Relaxed structures from a DFT study of gaseous WO2(OiPr)2; name: diisopropoxodioxotungsten

They can include metastable forms and fragments. An ion may have rearranged or come apart. Learned potentials proposed many of the starting structures.

The neutral form of WO2(OiPr)2 (6 C, 14 H, 4 O and 1 W atoms, singlet), relaxed in ωB97X-D3(BJ):
25
pbc="F F F"
W 0.265 0.27 0.156
O 1.442 0.308 1.395
O 0.107 1.859 -0.452
C 0.515 -0.036 -3.449
C 1.461 -0.716 -2.471
C 2.761 0.048 -2.262
O 0.799 -0.885 -1.204
H 0.264 0.977 -3.096
H -0.415 -0.615 -3.554
H 0.986 0.049 -4.44
H 1.683 -1.74 -2.815
H 2.551 1.074 -1.917
H 3.325 0.112 -3.205
H 3.389 -0.454 -1.511
C -1.315 -1.141 3.119
C -2.003 -0.211 2.133
C -1.999 1.245 2.577
O -1.362 -0.318 0.848
H -1.826 -1.11 4.094
H -1.333 -2.178 2.75
H -0.266 -0.836 3.266
H -3.04 -0.544 1.963
H -2.456 1.888 1.81
H -2.564 1.362 3.515
H -0.967 1.59 2.754

The cation of WO2(OiPr)2 (6 C, 14 H, 4 O and 1 W atoms, charge +1, doublet), relaxed in ωB97X-D3(BJ):
25
pbc="F F F"
W 0.137 0.863 -0.534
O 1.233 0.92 0.741
O 0.487 2.477 -1.409
C 2.744 -0.802 -2.374
C 1.498 -1.546 -1.939
C 1.676 -2.439 -0.729
O 0.458 -0.538 -1.614
H 3.172 -0.225 -1.537
H 2.532 -0.126 -3.216
H 3.504 -1.526 -2.703
H 1.05 -2.098 -2.778
H 2.085 -1.873 0.124
H 2.389 -3.24 -0.973
H 0.725 -2.909 -0.438
C -2.01 0.012 2.303
C -2.386 1.049 1.266
C -2.173 2.487 1.691
O -1.559 0.805 0.056
H -2.662 0.126 3.181
H -2.142 -1.008 1.912
H -0.968 0.148 2.638
H -3.41 0.89 0.897
H -2.406 3.184 0.873
H -2.839 2.72 2.535
H -1.135 2.649 2.029

The anion of WO2(OiPr)2 (6 C, 14 H, 4 O and 1 W atoms, charge -1, doublet), relaxed in ωB97X-D3(BJ):
25
pbc="F F F"
W -0.051 1.551 1.499
O -0.787 2.977 0.817
O -0.071 1.467 3.241
C -2.791 0.206 -0.461
C -2.035 -0.484 0.675
C -2.138 -2.006 0.592
O -0.674 -0.122 0.644
H -3.868 -0.034 -0.435
H -2.381 -0.116 -1.433
H -2.668 1.298 -0.379
H -2.488 -0.159 1.637
H -3.188 -2.343 0.633
H -1.585 -2.468 1.426
H -1.691 -2.36 -0.353
C 3.526 -0.114 -0.214
C 2.02 0.142 -0.272
C 1.577 0.601 -1.662
O 1.698 1.118 0.691
H 3.816 -0.435 0.799
H 3.83 -0.895 -0.933
H 4.077 0.813 -0.447
H 1.489 -0.801 -0.042
H 0.488 0.762 -1.67
H 2.071 1.553 -1.921
H 1.825 -0.15 -2.434

The neutral form of WO(OiPr)2 (6 C, 14 H, 3 O and 1 W atoms, singlet), relaxed in ωB97X-D3(BJ):
24
pbc="F F F"
W 0.088 0.229 -0.079
O 0.615 1.742 -0.62
C 0.421 2.04 2.913
C -0.273 0.689 2.995
C -1.73 0.787 3.424
O -0.222 0.03 1.726
H 0.427 2.528 3.899
H 1.462 1.922 2.574
H -0.101 2.697 2.199
H 0.273 0.032 3.692
H -2.197 -0.208 3.441
H -1.802 1.226 4.431
H -2.29 1.426 2.722
C 0.227 -0.223 -3.562
C 0 -1.463 -2.712
C 1.123 -2.483 -2.824
O -0.139 -1.098 -1.335
H 1.168 0.273 -3.274
H -0.595 0.497 -3.429
H 0.285 -0.494 -4.627
H -0.958 -1.935 -2.991
H 2.08 -2.028 -2.528
H 1.21 -2.841 -3.862
H 0.929 -3.347 -2.171

The cation of WO(OiPr)2 (6 C, 14 H, 3 O and 1 W atoms, charge +1, doublet), relaxed in ωB97X-D3(BJ):
24
pbc="F F F"
W 1.105 -0.744 0.356
O 2.264 0.393 -0.056
C 0.895 1.597 3.088
C -0.228 0.602 2.886
C -1.546 1.203 2.44
O 0.185 -0.37 1.854
H 0.624 2.292 3.897
H 1.831 1.095 3.374
H 1.066 2.191 2.175
H -0.368 -0.029 3.777
H -2.3 0.422 2.264
H -1.922 1.871 3.229
H -1.414 1.799 1.523
C -1.274 -0.798 -2.7
C 0.001 -1.588 -2.484
C 1.206 -1.079 -3.246
O 0.306 -1.547 -1.04
H -1.117 0.269 -2.473
H -2.095 -1.187 -2.08
H -1.574 -0.879 -3.755
H -0.167 -2.659 -2.671
H 1.402 -0.02 -3.014
H 1.014 -1.159 -4.326
H 2.105 -1.673 -3.019

The anion of WO(OiPr)2 (6 C, 14 H, 3 O and 1 W atoms, charge -1, doublet), relaxed in ωB97X-D3(BJ):
24
pbc="F F F"
W 0.639 -0.995 0.381
O 0.565 -2.671 0.013
C -2.154 0.805 3.116
C -1.84 -0.09 1.915
C -2.503 -1.461 2.042
O -0.444 -0.223 1.808
H -1.661 1.783 2.998
H -1.773 0.34 4.041
H -3.241 0.968 3.223
H -2.243 0.399 1.004
H -3.602 -1.374 2.112
H -2.247 -2.078 1.166
H -2.128 -1.978 2.941
C 2.564 1.775 -2.293
C 1.604 0.613 -2.029
C 1.882 -0.574 -2.952
O 1.723 0.23 -0.681
H 2.483 2.135 -3.334
H 2.342 2.612 -1.612
H 3.603 1.453 -2.109
H 0.571 0.965 -2.23
H 1.777 -0.292 -4.015
H 1.179 -1.391 -2.725
H 2.905 -0.949 -2.782
